Relaxed structures from a DFT study of an adlayer of atomic Ni on Ni/Si-terminated NiSi(111)

They can include metastable forms and reference structures, such as a clean host or a free molecule. Learned potentials proposed many of the starting structures, and made any amorphous part.

A slab (43 Ni and 48 Si atoms), relaxed in rev-vdW-DF2 with the first 51 atoms held:
91
Lattice="12.2077 0 0 -3.6401 9.4845 0 0 0 25" pbc="T T F"
Si 10.925 0.632 6
Si 5.643 3.794 6
Si 0.36 6.955 6
Ni 10.224 2.833 6.214
Ni 4.942 5.995 6.214
Ni -0.341 9.156 6.214
Si 5.426 0.475 6.349
Si 0.144 3.637 6.349
Si 7.069 6.798 6.349
Si 1.746 1.488 6.425
Si 8.671 4.65 6.425
Si 3.389 7.811 6.425
Ni 3.874 2.291 6.56
Ni -1.409 5.453 6.56
Ni 5.516 8.614 6.56
Si 8.455 1.331 6.774
Si 3.172 4.492 6.774
Si -2.11 7.654 6.774
Ni 6.365 2.25 7.511
Ni 1.083 5.412 7.511
Ni 8.008 8.573 7.511
Ni -0.119 1.743 7.78
Ni 6.806 4.905 7.78
Ni 1.523 8.066 7.78
Si 9.998 2.662 8.517
Si 4.716 5.824 8.517
Si -0.567 8.985 8.517
Ni 2.372 1.702 8.731
Ni 9.297 4.863 8.731
Ni 4.015 8.025 8.731
Si 6.102 0.357 8.942
Si 4.499 2.505 8.866
Si 0.82 3.518 8.942
Si -0.783 5.667 8.866
Si 7.745 6.68 8.942
Si 6.142 8.828 8.866
Ni 8.229 1.16 9.077
Ni 2.947 4.321 9.077
Ni -2.336 7.483 9.077
Si 0.603 0.2 9.291
Si 7.528 3.361 9.291
Si 2.246 6.522 9.291
Ni 10.721 1.119 10.028
Ni 5.438 4.28 10.028
Ni 0.156 7.441 10.028
Ni 4.236 0.612 10.296
Ni -1.046 3.773 10.296
Ni 5.879 6.934 10.296
Si 2.147 1.531 11.033
Si 9.072 4.692 11.033
Si 3.789 7.854 11.033
Ni 6.723 0.555 11.241
Ni 1.434 3.721 11.24
Ni 8.364 6.88 11.232
Si 8.86 1.339 11.413
Si 3.574 4.516 11.401
Si -1.709 7.678 11.415
Si 5.184 2.366 11.472
Si -0.112 5.54 11.472
Si 6.815 8.688 11.484
Ni 0.386 0.01 11.599
Ni 7.313 3.166 11.577
Ni 2.02 6.342 11.578
Si -0.317 2.221 11.796
Si 6.606 5.382 11.789
Si 1.311 8.556 11.791
Ni 9.779 3.127 12.535
Ni 4.49 6.298 12.533
Ni -0.804 9.457 12.571
Ni 3.326 2.639 12.792
Ni -1.993 5.753 12.836
Ni 4.929 8.936 12.857
Si 6.528 0.268 13.642
Si 1.285 3.509 13.646
Si 8.198 6.591 13.63
Ni 5.728 2.499 13.703
Ni 0.439 5.68 13.708
Ni 7.336 8.821 13.722
Si 7.866 3.167 13.938
Si 2.584 6.34 13.939
Si 9.519 1.239 14.023
Ni -0.48 1.85 13.994
Si 4.237 4.398 14.035
Ni 6.443 5.001 13.98
Si -1.055 7.521 14.023
Ni 1.152 8.165 13.967
Si -2.741 9.357 14.031
Si -1.093 4.062 14.227
Si 5.828 7.202 14.234
Si 4.189 0.911 14.334
Ni 2.069 1.638 14.634

A slab (43 Ni and 48 Si atoms), relaxed in rev-vdW-DF2 with the first 51 atoms held:
91
Lattice="12.2077 0 0 -3.6401 9.4845 0 0 0 25" pbc="T T F"
Si 10.925 0.632 6
Si 5.643 3.794 6
Si 0.36 6.955 6
Ni 10.224 2.833 6.214
Ni 4.942 5.995 6.214
Ni -0.341 9.156 6.214
Si 5.426 0.475 6.349
Si 0.144 3.637 6.349
Si 7.069 6.798 6.349
Si 1.746 1.488 6.425
Si 8.671 4.65 6.425
Si 3.389 7.811 6.425
Ni 3.874 2.291 6.56
Ni -1.409 5.453 6.56
Ni 5.516 8.614 6.56
Si 8.455 1.331 6.774
Si 3.172 4.492 6.774
Si -2.11 7.654 6.774
Ni 6.365 2.25 7.511
Ni 1.083 5.412 7.511
Ni 8.008 8.573 7.511
Ni -0.119 1.743 7.78
Ni 6.806 4.905 7.78
Ni 1.523 8.066 7.78
Si 9.998 2.662 8.517
Si 4.716 5.824 8.517
Si -0.567 8.985 8.517
Ni 2.372 1.702 8.731
Ni 9.297 4.863 8.731
Ni 4.015 8.025 8.731
Si 6.102 0.357 8.942
Si 4.499 2.505 8.866
Si 0.82 3.518 8.942
Si -0.783 5.667 8.866
Si 7.745 6.68 8.942
Si 6.142 8.828 8.866
Ni 8.229 1.16 9.077
Ni 2.947 4.321 9.077
Ni -2.336 7.483 9.077
Si 0.603 0.2 9.291
Si 7.528 3.361 9.291
Si 2.246 6.522 9.291
Ni 10.721 1.119 10.028
Ni 5.438 4.28 10.028
Ni 0.156 7.441 10.028
Ni 4.236 0.612 10.296
Ni -1.046 3.773 10.296
Ni 5.879 6.934 10.296
Si 2.147 1.531 11.033
Si 9.072 4.692 11.033
Si 3.789 7.854 11.033
Ni 6.708 0.553 11.231
Ni 1.442 3.708 11.219
Ni 8.351 6.892 11.275
Si 8.84 1.351 11.415
Si 3.577 4.51 11.419
Si -0.051 5.527 11.432
Si -1.7 7.729 11.368
Si 5.158 2.365 11.513
Si 6.782 8.698 11.503
Ni 0.357 0.004 11.575
Ni 7.29 3.167 11.613
Ni 2.035 6.342 11.57
Si -0.337 2.225 11.812
Si 1.294 8.553 11.816
Si 6.439 5.38 11.877
Ni 9.798 3.125 12.501
Ni 2.781 0.01 12.602
Ni 4.411 6.33 12.603
Ni -1.867 5.825 12.694
Ni 3.223 2.624 12.835
Ni 4.894 8.976 12.887
Ni 8.235 5.023 13.192
Si 6.474 0.313 13.62
Si 1.224 3.536 13.615
Ni 0.416 5.751 13.701
Ni 5.582 2.518 13.767
Si 8.588 7.165 13.751
Ni 7.305 9.017 13.769
Si 0.887 0.342 13.898
Si 2.516 6.489 13.944
Si 9.404 1.345 14.047
Ni -0.599 2.028 14.036
Si -1.095 7.575 14.009
Ni 1.068 8.251 14.024
Si 3.969 4.387 14.1
Ni 6.069 4.995 14.142
Si 7.675 3.102 14.172
Si -1.178 4.199 14.236
Si 5.921 7.249 14.177
Si 4.092 0.943 14.306

A slab (45 Ni and 48 Si atoms), relaxed in rev-vdW-DF2 with the first 51 atoms held:
93
Lattice="12.2077 0 0 -3.6401 9.4845 0 0 0 25" pbc="T T F"
Si 10.925 0.632 6
Si 5.643 3.794 6
Si 0.36 6.955 6
Ni 10.224 2.833 6.214
Ni 4.942 5.995 6.214
Ni -0.341 9.156 6.214
Si 5.426 0.475 6.349
Si 0.144 3.637 6.349
Si 7.069 6.798 6.349
Si 1.746 1.488 6.425
Si 8.671 4.65 6.425
Si 3.389 7.811 6.425
Ni 3.874 2.291 6.56
Ni -1.409 5.453 6.56
Ni 5.516 8.614 6.56
Si 8.455 1.331 6.774
Si 3.172 4.492 6.774
Si -2.11 7.654 6.774
Ni 6.365 2.25 7.511
Ni 1.083 5.412 7.511
Ni 8.008 8.573 7.511
Ni -0.119 1.743 7.78
Ni 6.806 4.905 7.78
Ni 1.523 8.066 7.78
Si 9.998 2.662 8.517
Si 4.716 5.824 8.517
Si -0.567 8.985 8.517
Ni 2.372 1.702 8.731
Ni 9.297 4.863 8.731
Ni 4.015 8.025 8.731
Si 6.102 0.357 8.942
Si 4.499 2.505 8.866
Si 0.82 3.518 8.942
Si -0.783 5.667 8.866
Si 7.745 6.68 8.942
Si 6.142 8.828 8.866
Ni 8.229 1.16 9.077
Ni 2.947 4.321 9.077
Ni -2.336 7.483 9.077
Si 0.603 0.2 9.291
Si 7.528 3.361 9.291
Si 2.246 6.522 9.291
Ni 10.721 1.119 10.028
Ni 5.438 4.28 10.028
Ni 0.156 7.441 10.028
Ni 4.236 0.612 10.296
Ni -1.046 3.773 10.296
Ni 5.879 6.934 10.296
Si 2.147 1.531 11.033
Si 9.072 4.692 11.033
Si 3.789 7.854 11.033
Ni 6.715 0.56 11.254
Ni 1.433 3.721 11.253
Ni 8.358 6.883 11.254
Si 8.854 1.36 11.405
Si 3.571 4.521 11.405
Si -1.711 7.683 11.405
Si 5.189 2.379 11.454
Si -0.094 5.54 11.454
Si 6.832 8.702 11.454
Ni 0.393 0.024 11.611
Ni 7.318 3.185 11.611
Ni 2.035 6.347 11.611
Si -0.333 2.227 11.789
Si 6.592 5.388 11.789
Si 1.31 8.55 11.789
Ni 9.785 3.125 12.558
Ni 4.502 6.287 12.558
Ni -0.781 9.448 12.557
Ni 3.332 2.609 12.77
Ni -1.95 5.771 12.77
Ni 4.975 8.932 12.77
Si 6.533 0.314 13.641
Si 1.25 3.475 13.64
Si 8.176 6.636 13.641
Ni 5.709 2.48 13.706
Ni 0.427 5.641 13.706
Ni 7.352 8.803 13.706
Si 9.548 1.187 14.013
Ni -0.458 1.819 13.971
Si 7.849 2.996 14.042
Si 4.266 4.349 14.013
Ni 6.467 4.98 13.971
Si 2.566 6.157 14.042
Si -1.017 7.51 14.013
Ni 1.185 8.141 13.971
Si -2.716 9.319 14.042
Si 4.175 0.888 14.339
Si -1.108 4.05 14.339
Si 5.817 7.212 14.339
Ni 2.066 1.622 14.627
Ni 8.993 4.782 14.628
Ni 3.71 7.944 14.627

A slab (45 Ni and 48 Si atoms), relaxed in rev-vdW-DF2 with the first 51 atoms held:
93
Lattice="12.2077 0 0 -3.6401 9.4845 0 0 0 25" pbc="T T F"
Si 10.925 0.632 6
Si 5.643 3.794 6
Si 0.36 6.955 6
Ni 10.224 2.833 6.214
Ni 4.942 5.995 6.214
Ni -0.341 9.156 6.214
Si 5.426 0.475 6.349
Si 0.144 3.637 6.349
Si 7.069 6.798 6.349
Si 1.746 1.488 6.425
Si 8.671 4.65 6.425
Si 3.389 7.811 6.425
Ni 3.874 2.291 6.56
Ni -1.409 5.453 6.56
Ni 5.516 8.614 6.56
Si 8.455 1.331 6.774
Si 3.172 4.492 6.774
Si -2.11 7.654 6.774
Ni 6.365 2.25 7.511
Ni 1.083 5.412 7.511
Ni 8.008 8.573 7.511
Ni -0.119 1.743 7.78
Ni 6.806 4.905 7.78
Ni 1.523 8.066 7.78
Si 9.998 2.662 8.517
Si 4.716 5.824 8.517
Si -0.567 8.985 8.517
Ni 2.372 1.702 8.731
Ni 9.297 4.863 8.731
Ni 4.015 8.025 8.731
Si 6.102 0.357 8.942
Si 4.499 2.505 8.866
Si 0.82 3.518 8.942
Si -0.783 5.667 8.866
Si 7.745 6.68 8.942
Si 6.142 8.828 8.866
Ni 8.229 1.16 9.077
Ni 2.947 4.321 9.077
Ni -2.336 7.483 9.077
Si 0.603 0.2 9.291
Si 7.528 3.361 9.291
Si 2.246 6.522 9.291
Ni 10.721 1.119 10.028
Ni 5.438 4.28 10.028
Ni 0.156 7.441 10.028
Ni 4.236 0.612 10.296
Ni -1.046 3.773 10.296
Ni 5.879 6.934 10.296
Si 2.147 1.531 11.033
Si 9.072 4.692 11.033
Si 3.789 7.854 11.033
Ni 6.721 0.561 11.246
Ni 1.442 3.726 11.229
Ni 8.36 6.881 11.259
Si 8.857 1.363 11.412
Si 3.577 4.528 11.409
Si -1.709 7.67 11.416
Si 6.836 8.7 11.433
Si 5.194 2.376 11.481
Si -0.103 5.535 11.477
Ni 0.405 0.016 11.6
Ni 7.315 3.188 11.599
Ni 2.029 6.348 11.602
Si -0.31 2.227 11.785
Si 6.576 5.394 11.793
Si 1.293 8.54 11.78
Ni 9.778 3.126 12.573
Ni 4.474 6.308 12.575
Ni -0.787 9.451 12.562
Ni 3.324 2.617 12.774
Ni -1.991 5.745 12.834
Ni 4.99 8.937 12.757
Si 6.435 0.3 13.554
Si 1.287 3.524 13.617
Si 8.17 6.551 13.645
Ni 7.4 8.775 13.647
Ni 5.709 2.542 13.746
Ni 0.421 5.683 13.727
Si 9.647 1.143 14.037
Ni -0.431 1.845 13.98
Si 7.883 3.338 13.957
Si 4.211 4.37 14.03
Ni 6.391 5.052 13.973
Si 2.563 6.243 14.049
Si -1.053 7.518 14.01
Ni 1.143 8.175 13.975
Si -2.703 9.35 14.046
Si -1.092 4.053 14.254
Si 5.806 7.277 14.347
Si 4.153 0.935 14.361
Ni 2.056 1.669 14.647
Ni 3.705 8.054 14.666
Ni 7.712 1.364 15.005

A slab (48 Ni and 48 Si atoms), relaxed in rev-vdW-DF2 with the first 51 atoms held:
96
Lattice="12.2077 0 0 -3.6401 9.4845 0 0 0 25" pbc="T T F"
Si 10.925 0.632 6
Si 5.643 3.794 6
Si 0.36 6.955 6
Ni 10.224 2.833 6.214
Ni 4.942 5.995 6.214
Ni -0.341 9.156 6.214
Si 5.426 0.475 6.349
Si 0.144 3.637 6.349
Si 7.069 6.798 6.349
Si 1.746 1.488 6.425
Si 8.671 4.65 6.425
Si 3.389 7.811 6.425
Ni 3.874 2.291 6.56
Ni -1.409 5.453 6.56
Ni 5.516 8.614 6.56
Si 8.455 1.331 6.774
Si 3.172 4.492 6.774
Si -2.11 7.654 6.774
Ni 6.365 2.25 7.511
Ni 1.083 5.412 7.511
Ni 8.008 8.573 7.511
Ni -0.119 1.743 7.78
Ni 6.806 4.905 7.78
Ni 1.523 8.066 7.78
Si 9.998 2.662 8.517
Si 4.716 5.824 8.517
Si -0.567 8.985 8.517
Ni 2.372 1.702 8.731
Ni 9.297 4.863 8.731
Ni 4.015 8.025 8.731
Si 6.102 0.357 8.942
Si 4.499 2.505 8.866
Si 0.82 3.518 8.942
Si -0.783 5.667 8.866
Si 7.745 6.68 8.942
Si 6.142 8.828 8.866
Ni 8.229 1.16 9.077
Ni 2.947 4.321 9.077
Ni -2.336 7.483 9.077
Si 0.603 0.2 9.291
Si 7.528 3.361 9.291
Si 2.246 6.522 9.291
Ni 10.721 1.119 10.028
Ni 5.438 4.28 10.028
Ni 0.156 7.441 10.028
Ni 4.236 0.612 10.296
Ni -1.046 3.773 10.296
Ni 5.879 6.934 10.296
Si 2.147 1.531 11.033
Si 9.072 4.692 11.033
Si 3.789 7.854 11.033
Ni 6.725 0.567 11.238
Ni 1.442 3.729 11.238
Ni 8.367 6.89 11.238
Si 8.863 1.369 11.423
Si 5.203 2.382 11.449
Si 3.58 4.531 11.423
Si -0.079 5.543 11.449
Si -1.702 7.693 11.423
Si 6.846 8.705 11.449
Ni 0.406 0.035 11.614
Ni 7.331 3.197 11.614
Ni 2.048 6.358 11.614
Si -0.361 2.223 11.782
Si 6.564 5.384 11.782
Si 1.282 8.546 11.782
Ni 9.76 3.136 12.619
Ni 4.478 6.297 12.619
Ni -0.805 9.459 12.619
Ni 3.344 2.598 12.742
Ni -1.939 5.76 12.742
Ni 4.987 8.921 12.742
Si 6.432 0.308 13.517
Si 1.149 3.469 13.517
Si 8.074 6.631 13.517
Ni 5.741 2.533 13.698
Ni 0.458 5.695 13.698
Ni 7.384 8.856 13.698
Si 0.935 0.075 14.047
Si 9.582 1.154 14.047
Ni -0.506 1.919 13.994
Si 7.861 3.237 14.047
Si 4.299 4.316 14.047
Ni 6.419 5.081 13.994
Si 2.578 6.398 14.046
Si -0.983 7.477 14.047
Ni 1.136 8.242 13.994
Si 4.141 1.002 14.387
Si -1.141 4.163 14.387
Si 5.784 7.325 14.387
Ni 2.081 1.83 14.73
Ni 9.006 4.992 14.73
Ni 3.724 8.153 14.73
Ni 7.653 1.264 15.078
Ni 2.37 4.425 15.078
Ni -2.913 7.587 15.078

A slab (48 Ni and 48 Si atoms), relaxed in rev-vdW-DF2 with the first 51 atoms held:
96
Lattice="12.2077 0 0 -3.6401 9.4845 0 0 0 25" pbc="T T F"
Si 10.925 0.632 6
Si 5.643 3.794 6
Si 0.36 6.955 6
Ni 10.224 2.833 6.214
Ni 4.942 5.995 6.214
Ni -0.341 9.156 6.214
Si 5.426 0.475 6.349
Si 0.144 3.637 6.349
Si 7.069 6.798 6.349
Si 1.746 1.488 6.425
Si 8.671 4.65 6.425
Si 3.389 7.811 6.425
Ni 3.874 2.291 6.56
Ni -1.409 5.453 6.56
Ni 5.516 8.614 6.56
Si 8.455 1.331 6.774
Si 3.172 4.492 6.774
Si -2.11 7.654 6.774
Ni 6.365 2.25 7.511
Ni 1.083 5.412 7.511
Ni 8.008 8.573 7.511
Ni -0.119 1.743 7.78
Ni 6.806 4.905 7.78
Ni 1.523 8.066 7.78
Si 9.998 2.662 8.517
Si 4.716 5.824 8.517
Si -0.567 8.985 8.517
Ni 2.372 1.702 8.731
Ni 9.297 4.863 8.731
Ni 4.015 8.025 8.731
Si 6.102 0.357 8.942
Si 4.499 2.505 8.866
Si 0.82 3.518 8.942
Si -0.783 5.667 8.866
Si 7.745 6.68 8.942
Si 6.142 8.828 8.866
Ni 8.229 1.16 9.077
Ni 2.947 4.321 9.077
Ni -2.336 7.483 9.077
Si 0.603 0.2 9.291
Si 7.528 3.361 9.291
Si 2.246 6.522 9.291
Ni 10.721 1.119 10.028
Ni 5.438 4.28 10.028
Ni 0.156 7.441 10.028
Ni 4.236 0.612 10.296
Ni -1.046 3.773 10.296
Ni 5.879 6.934 10.296
Si 2.147 1.531 11.033
Si 9.072 4.692 11.033
Si 3.789 7.854 11.033
Ni 6.729 0.568 11.235
Ni 8.358 6.893 11.245
Ni 1.437 3.731 11.255
Si 8.859 1.38 11.43
Si 3.579 4.519 11.413
Si -0.083 5.548 11.42
Si -1.711 7.684 11.416
Si 6.836 8.711 11.418
Si 5.207 2.373 11.486
Ni 0.406 0.036 11.607
Ni 7.325 3.202 11.641
Ni 2.045 6.353 11.605
Si -0.336 2.242 11.807
Si 6.551 5.382 11.785
Si 1.308 8.545 11.773
Ni 9.777 3.134 12.592
Ni 4.481 6.302 12.576
Ni -0.787 9.443 12.582
Ni -1.932 5.748 12.73
Ni 4.984 8.91 12.742
Ni 3.334 2.6 12.772
Si 6.433 0.31 13.536
Si 8.062 6.583 13.516
Si 1.261 3.517 13.626
Ni 7.422 8.792 13.639
Ni 0.48 5.671 13.65
Ni 5.707 2.533 13.771
Si 0.955 0.049 14.011
Si 9.661 1.047 14.004
Ni -0.441 1.906 14.009
Si 4.205 4.358 14.02
Ni 6.369 5.065 13.991
Si -0.972 7.456 14.031
Ni 1.164 8.177 13.97
Si 7.83 3.277 14.111
Si 2.591 6.24 14.067
Si 4.147 0.925 14.373
Si -1.094 4.197 14.383
Si 5.773 7.312 14.38
Ni 2.102 1.759 14.738
Ni 3.682 8.075 14.679
Ni 9.02 5.065 14.795
Ni 7.734 1.223 15.067
Ni -2.907 7.58 15.058
Ni 9.668 2.787 15.353

A slab (48 Ni and 48 Si atoms), relaxed in rev-vdW-DF2 with the first 51 atoms held:
96
Lattice="12.2077 0 0 -3.6401 9.4845 0 0 0 25" pbc="T T F"
Si 10.925 0.632 6
Si 5.643 3.794 6
Si 0.36 6.955 6
Ni 10.224 2.833 6.214
Ni 4.942 5.995 6.214
Ni -0.341 9.156 6.214
Si 5.426 0.475 6.349
Si 0.144 3.637 6.349
Si 7.069 6.798 6.349
Si 1.746 1.488 6.425
Si 8.671 4.65 6.425
Si 3.389 7.811 6.425
Ni 3.874 2.291 6.56
Ni -1.409 5.453 6.56
Ni 5.516 8.614 6.56
Si 8.455 1.331 6.774
Si 3.172 4.492 6.774
Si -2.11 7.654 6.774
Ni 6.365 2.25 7.511
Ni 1.083 5.412 7.511
Ni 8.008 8.573 7.511
Ni -0.119 1.743 7.78
Ni 6.806 4.905 7.78
Ni 1.523 8.066 7.78
Si 9.998 2.662 8.517
Si 4.716 5.824 8.517
Si -0.567 8.985 8.517
Ni 2.372 1.702 8.731
Ni 9.297 4.863 8.731
Ni 4.015 8.025 8.731
Si 6.102 0.357 8.942
Si 4.499 2.505 8.866
Si 0.82 3.518 8.942
Si -0.783 5.667 8.866
Si 7.745 6.68 8.942
Si 6.142 8.828 8.866
Ni 8.229 1.16 9.077
Ni 2.947 4.321 9.077
Ni -2.336 7.483 9.077
Si 0.603 0.2 9.291
Si 7.528 3.361 9.291
Si 2.246 6.522 9.291
Ni 10.721 1.119 10.028
Ni 5.438 4.28 10.028
Ni 0.156 7.441 10.028
Ni 4.236 0.612 10.296
Ni -1.046 3.773 10.296
Ni 5.879 6.934 10.296
Si 2.147 1.531 11.033
Si 9.072 4.692 11.033
Si 3.789 7.854 11.033
Ni 8.366 6.889 11.235
Ni 6.719 0.573 11.251
Ni 1.438 3.727 11.251
Si 8.864 1.357 11.414
Si 5.197 2.387 11.392
Si 3.572 4.535 11.428
Si -1.704 7.693 11.424
Si -0.077 5.546 11.453
Si 6.844 8.702 11.47
Ni 0.396 0.032 11.626
Ni 7.333 3.192 11.587
Ni 2.051 6.364 11.635
Si -0.358 2.222 11.784
Si 6.57 5.377 11.784
Si 1.303 8.565 11.798
Ni 9.779 3.142 12.563
Ni 4.491 6.284 12.587
Ni -0.803 9.454 12.616
Ni 3.352 2.579 12.719
Ni -1.933 5.757 12.752
Ni 4.978 8.92 12.762
Si 1.147 3.435 13.546
Si 8.066 6.609 13.517
Si 6.544 0.359 13.612
Ni 5.794 2.481 13.594
Ni 0.469 5.659 13.709
Ni 7.351 8.854 13.752
Si 0.924 0.047 14.049
Si 9.501 1.198 14.011
Ni -0.527 1.884 13.982
Si 7.895 3.084 14.046
Ni 6.464 4.994 13.986
Si -0.958 7.468 14.034
Ni 1.155 8.244 13.997
Si 4.348 4.164 14.05
Si 2.562 6.404 14.092
Si 4.189 0.991 14.344
Si -1.153 4.124 14.382
Si 5.802 7.312 14.395
Ni 2.108 1.782 14.711
Ni 8.986 4.918 14.693
Ni 3.702 8.167 14.763
Ni 2.414 4.38 15.094
Ni -2.894 7.545 15.058
Ni 4.377 5.909 15.384

A slab (48 Ni and 48 Si atoms), relaxed in rev-vdW-DF2 with the first 51 atoms held:
96
Lattice="12.2077 0 0 -3.6401 9.4845 0 0 0 25" pbc="T T F"
Si 10.925 0.632 6
Si 5.643 3.794 6
Si 0.36 6.955 6
Ni 10.224 2.833 6.214
Ni 4.942 5.995 6.214
Ni -0.341 9.156 6.214
Si 5.426 0.475 6.349
Si 0.144 3.637 6.349
Si 7.069 6.798 6.349
Si 1.746 1.488 6.425
Si 8.671 4.65 6.425
Si 3.389 7.811 6.425
Ni 3.874 2.291 6.56
Ni -1.409 5.453 6.56
Ni 5.516 8.614 6.56
Si 8.455 1.331 6.774
Si 3.172 4.492 6.774
Si -2.11 7.654 6.774
Ni 6.365 2.25 7.511
Ni 1.083 5.412 7.511
Ni 8.008 8.573 7.511
Ni -0.119 1.743 7.78
Ni 6.806 4.905 7.78
Ni 1.523 8.066 7.78
Si 9.998 2.662 8.517
Si 4.716 5.824 8.517
Si -0.567 8.985 8.517
Ni 2.372 1.702 8.731
Ni 9.297 4.863 8.731
Ni 4.015 8.025 8.731
Si 6.102 0.357 8.942
Si 4.499 2.505 8.866
Si 0.82 3.518 8.942
Si -0.783 5.667 8.866
Si 7.745 6.68 8.942
Si 6.142 8.828 8.866
Ni 8.229 1.16 9.077
Ni 2.947 4.321 9.077
Ni -2.336 7.483 9.077
Si 0.603 0.2 9.291
Si 7.528 3.361 9.291
Si 2.246 6.522 9.291
Ni 10.721 1.119 10.028
Ni 5.438 4.28 10.028
Ni 0.156 7.441 10.028
Ni 4.236 0.612 10.296
Ni -1.046 3.773 10.296
Ni 5.879 6.934 10.296
Si 2.147 1.531 11.033
Si 9.072 4.692 11.033
Si 3.789 7.854 11.033
Ni 6.725 0.57 11.243
Ni 8.366 6.892 11.242
Ni 1.431 3.737 11.262
Si 8.858 1.362 11.426
Si 3.577 4.519 11.412
Si -0.089 5.555 11.388
Si -1.71 7.696 11.424
Si 6.849 8.704 11.443
Si 5.207 2.381 11.45
Ni 0.411 0.043 11.638
Ni 7.327 3.195 11.625
Ni 2.047 6.356 11.599
Si -0.342 2.241 11.804
Si 6.567 5.382 11.779
Si 1.328 8.563 11.8
Ni 9.768 3.12 12.57
Ni 4.491 6.296 12.565
Ni -0.767 9.443 12.57
Ni -1.93 5.728 12.727
Ni 3.348 2.584 12.75
Ni 4.984 8.902 12.759
Si 8.081 6.571 13.524
Si 6.556 0.344 13.628
Si 1.242 3.475 13.615
Ni 0.506 5.607 13.595
Ni 5.748 2.511 13.715
Ni 7.428 8.779 13.69
Si 9.589 1.02 14.006
Ni -0.48 1.868 13.993
Si 4.225 4.331 14
Ni 6.393 5.019 13.973
Si -0.896 7.35 13.984
Ni 1.234 8.156 13.989
Si 0.952 0.077 14.092
Si 7.839 3.197 14.093
Si 2.596 6.191 14.052
Si 4.206 0.964 14.367
Si -1.107 4.174 14.381
Si 5.805 7.254 14.362
Ni 3.717 7.99 14.659
Ni 2.113 1.833 14.771
Ni 8.997 5.012 14.786
Ni -2.822 7.52 15.062
Ni 9.658 2.735 15.303
Ni -0.871 9.054 15.373

A slab (51 Ni and 48 Si atoms), relaxed in rev-vdW-DF2 with the first 51 atoms held:
99
Lattice="12.2077 0 0 -3.6401 9.4845 0 0 0 25" pbc="T T F"
Si 10.925 0.632 6
Si 5.643 3.794 6
Si 0.36 6.955 6
Ni 10.224 2.833 6.214
Ni 4.942 5.995 6.214
Ni -0.341 9.156 6.214
Si 5.426 0.475 6.349
Si 0.144 3.637 6.349
Si 7.069 6.798 6.349
Si 1.746 1.488 6.425
Si 8.671 4.65 6.425
Si 3.389 7.811 6.425
Ni 3.874 2.291 6.56
Ni -1.409 5.453 6.56
Ni 5.516 8.614 6.56
Si 8.455 1.331 6.774
Si 3.172 4.492 6.774
Si -2.11 7.654 6.774
Ni 6.365 2.25 7.511
Ni 1.083 5.412 7.511
Ni 8.008 8.573 7.511
Ni -0.119 1.743 7.78
Ni 6.806 4.905 7.78
Ni 1.523 8.066 7.78
Si 9.998 2.662 8.517
Si 4.716 5.824 8.517
Si -0.567 8.985 8.517
Ni 2.372 1.702 8.731
Ni 9.297 4.863 8.731
Ni 4.015 8.025 8.731
Si 6.102 0.357 8.942
Si 4.499 2.505 8.866
Si 0.82 3.518 8.942
Si -0.783 5.667 8.866
Si 7.745 6.68 8.942
Si 6.142 8.828 8.866
Ni 8.229 1.16 9.077
Ni 2.947 4.321 9.077
Ni -2.336 7.483 9.077
Si 0.603 0.2 9.291
Si 7.528 3.361 9.291
Si 2.246 6.522 9.291
Ni 10.721 1.119 10.028
Ni 5.438 4.28 10.028
Ni 0.156 7.441 10.028
Ni 4.236 0.612 10.296
Ni -1.046 3.773 10.296
Ni 5.879 6.934 10.296
Si 2.147 1.531 11.033
Si 9.072 4.692 11.033
Si 3.789 7.854 11.033
Ni 6.703 0.571 11.255
Ni 1.405 3.734 11.343
Si 8.847 1.4 11.424
Si 5.16 2.389 11.409
Si -0.085 5.55 11.353
Ni 8.262 6.863 11.381
Si -1.759 7.657 11.394
Si 3.576 4.532 11.457
Ni -3.329 9.423 11.496
Ni 7.287 3.151 11.554
Ni 2.053 6.355 11.557
Si 6.748 8.686 11.574
Si 1.341 8.552 11.835
Si -0.449 2.171 11.884
Si 6.41 5.347 11.897
Ni -0.704 9.376 12.442
Ni 9.829 3.143 12.533
Ni 4.42 6.365 12.526
Ni 3.321 2.652 12.734
Ni -1.877 5.744 12.67
Ni 4.855 9.062 12.851
Ni 1.228 1.43 13.177
Ni 8.146 4.769 13.253
Ni 0.588 5.708 13.523
Ni -2.754 8.086 13.536
Si 6.444 0.475 13.622
Ni 5.615 2.594 13.663
Si 1.255 3.609 13.816
Si 2.582 6.583 13.927
Si 7.706 6.803 13.984
Ni 7.113 9.04 13.957
Si 9.304 1.356 14.056
Ni 1.059 8.304 14.072
Ni 5.931 5.106 14.181
Ni -0.768 2.136 14.281
Si 4.092 1.042 14.353
Si -1.059 4.421 14.444
Si -0.897 7.094 14.483
Si 5.432 7.406 14.469
Si 3.971 3.824 14.747
Si 7.276 3.349 14.849
Si 0.411 0.385 15.047
Ni 9.489 5.873 15.047
Ni 3.495 8.335 14.957
Ni 9.376 3.287 15.096
Ni -1.151 9.206 15.055
Ni 2.364 2.251 15.173
Ni 4.011 5.919 15.451
